Relaxed structures: P63mc ZnO(11-20) on R-3 ZnSnF6(01-12)

1 cell of ZnO(11-20) on 1 of ZnSnF6(01-12), with [0001] along [2-1-10]; the film is strained by −2.0% and −3.9% in the plane and +3.5% along its normal. The learned potential PET-MAD placed the film on the substrate, for up to three pairs of terminations. DFT then relaxed up to 6 Å on each side of the interface, with the rest of the substrate held and the rest of the film rigid, and the same atoms of each slab alone.

The interface (30 F, 28 O, 5 Sn and 33 Zn atoms), relaxed in r2SCAN+rVV10:
96
Lattice="5 0 0 0 5.4848 0 0 0 53.76" pbc="T T F"
F 3.209 4.758 6.669
F 1.49 2.898 7.921
F 0.847 0.159 7.978
Sn 2.477 4.571 8.413
Zn 0.012 1.805 8.613
F 3.369 0.788 9.007
F 4.037 3.456 8.995
F 1.826 4.374 10.286
F 0.788 1.616 10.428
F 3.407 2.421 11.667
F 4.126 5.192 11.662
Sn 0 1.39 12.218
Zn 2.5 4.132 12.218
F 1.609 0.372 12.759
F 0.87 3.082 12.765
F 4.261 1.165 14.04
F 3.239 3.894 14.077
F 1.63 1.977 15.353
F 0.891 4.687 15.358
Zn 0 0.927 15.9
Sn 2.5 3.669 15.9
F 4.109 2.651 16.441
F 3.37 5.361 16.447
F 1.761 3.444 17.722
F 0.739 0.689 17.759
F 3.391 1.481 19.04
F 4.13 4.256 19.035
Sn 4.993 0.457 19.568
Zn 2.487 3.207 19.591
F 1.645 4.973 20.025
F 0.868 2.129 20.151
F 4.306 0.16 21.404
F 3.212 2.997 21.452
F 1.093 3.915 22.344
F 1.769 0.991 22.89
Zn 0.083 5.384 23.248
F 4.327 1.884 23.318
Sn 2.474 2.781 23.291
F 3.321 4.52 23.944
F 0.984 3.407 24.602
O 0.379 0.258 25.272
O 2.867 2.05 25.301
Zn 2.294 0.194 25.395
Zn 4.801 2.069 25.476
Zn 4.849 4.813 26.923
Zn 2.296 2.916 26.992
O 2.878 4.785 26.991
O 0.343 2.939 27.127
O 0.35 0.146 28.649
Zn 2.317 0.15 28.671
O 2.836 2.037 28.66
Zn 4.801 2.019 28.731
Zn 2.318 2.891 30.344
O 2.852 4.775 30.336
Zn 4.822 4.771 30.325
O 0.354 2.892 30.374
O 0.347 0.128 32.013
Zn 2.313 0.141 32.014
O 2.846 2.024 32.014
Zn 4.812 2.011 32.014
O 0.347 2.87 33.686
Zn 2.313 2.883 33.687
O 2.846 4.766 33.687
Zn 4.812 4.753 33.687
O 0.347 0.128 35.359
Zn 2.313 0.141 35.359
O 2.846 2.024 35.36
Zn 4.812 2.011 35.359
O 0.347 2.87 37.031
Zn 2.313 2.883 37.032
O 2.846 4.766 37.033
Zn 4.812 4.753 37.032
O 0.347 0.128 38.704
Zn 2.313 0.141 38.705
O 2.846 2.024 38.705
Zn 4.812 2.011 38.705
O 0.347 2.87 40.377
Zn 2.313 2.883 40.378
O 2.846 4.766 40.378
Zn 4.812 4.753 40.377
O 0.347 0.128 42.05
Zn 2.313 0.141 42.05
O 2.846 2.024 42.051
Zn 4.812 2.011 42.05
O 0.337 2.856 43.729
Zn 2.305 2.901 43.7
Zn 4.805 4.737 43.701
O 2.837 4.784 43.731
O 0.351 0.109 45.376
Zn 2.313 0.179 45.427
Zn 4.813 1.979 45.428
O 2.853 2.05 45.377
Zn 2.172 3.102 46.846
Zn 4.67 4.545 46.848
O 0.345 2.814 47.088
O 2.844 4.833 47.089

The strained slab of P63mc ZnO(11-20) alone (28 O and 28 Zn atoms), relaxed in r2SCAN+rVV10:
56
Lattice="5 0 0 0 5.4848 0 0 0 35.84" pbc="T T F"
O 0.355 0.065 7.03
O 2.853 2.085 7.03
Zn 2.182 0.352 7.274
Zn 4.679 1.796 7.271
O 0.359 2.844 8.743
Zn 2.321 2.915 8.691
Zn 4.821 4.714 8.688
O 2.86 4.786 8.743
O 0.345 0.106 10.387
Zn 2.314 0.151 10.42
O 2.846 2.035 10.387
Zn 4.814 1.989 10.419
O 0.351 2.862 12.074
Zn 2.321 2.878 12.066
Zn 4.82 4.743 12.063
O 2.852 4.761 12.073
O 0.348 0.12 13.735
Zn 2.314 0.132 13.736
O 2.848 2.016 13.736
Zn 4.813 2.003 13.735
O 0.348 2.862 15.408
Zn 2.314 2.875 15.408
Zn 4.813 4.745 15.408
O 2.848 4.758 15.409
O 0.348 0.12 17.08
Zn 2.314 0.132 17.081
O 2.848 2.016 17.081
Zn 4.813 2.003 17.081
O 0.348 2.862 18.753
Zn 2.314 2.875 18.754
Zn 4.813 4.745 18.754
O 2.848 4.758 18.754
O 0.348 0.12 20.426
Zn 2.314 0.132 20.427
O 2.848 2.016 20.427
Zn 4.813 2.003 20.426
O 0.348 2.862 22.098
Zn 2.314 2.875 22.099
Zn 4.813 4.745 22.099
O 2.848 4.758 22.1
O 0.348 0.12 23.771
Zn 2.314 0.132 23.772
O 2.848 2.016 23.772
Zn 4.813 2.003 23.772
Zn 2.306 2.893 25.422
Zn 4.806 4.729 25.422
O 0.339 2.848 25.451
O 2.838 4.776 25.452
O 0.352 0.101 27.097
Zn 2.314 0.17 27.148
O 2.854 2.042 27.099
Zn 4.814 1.971 27.15
Zn 2.174 3.093 28.568
Zn 4.671 4.537 28.57
O 0.346 2.806 28.81
O 2.845 4.825 28.811
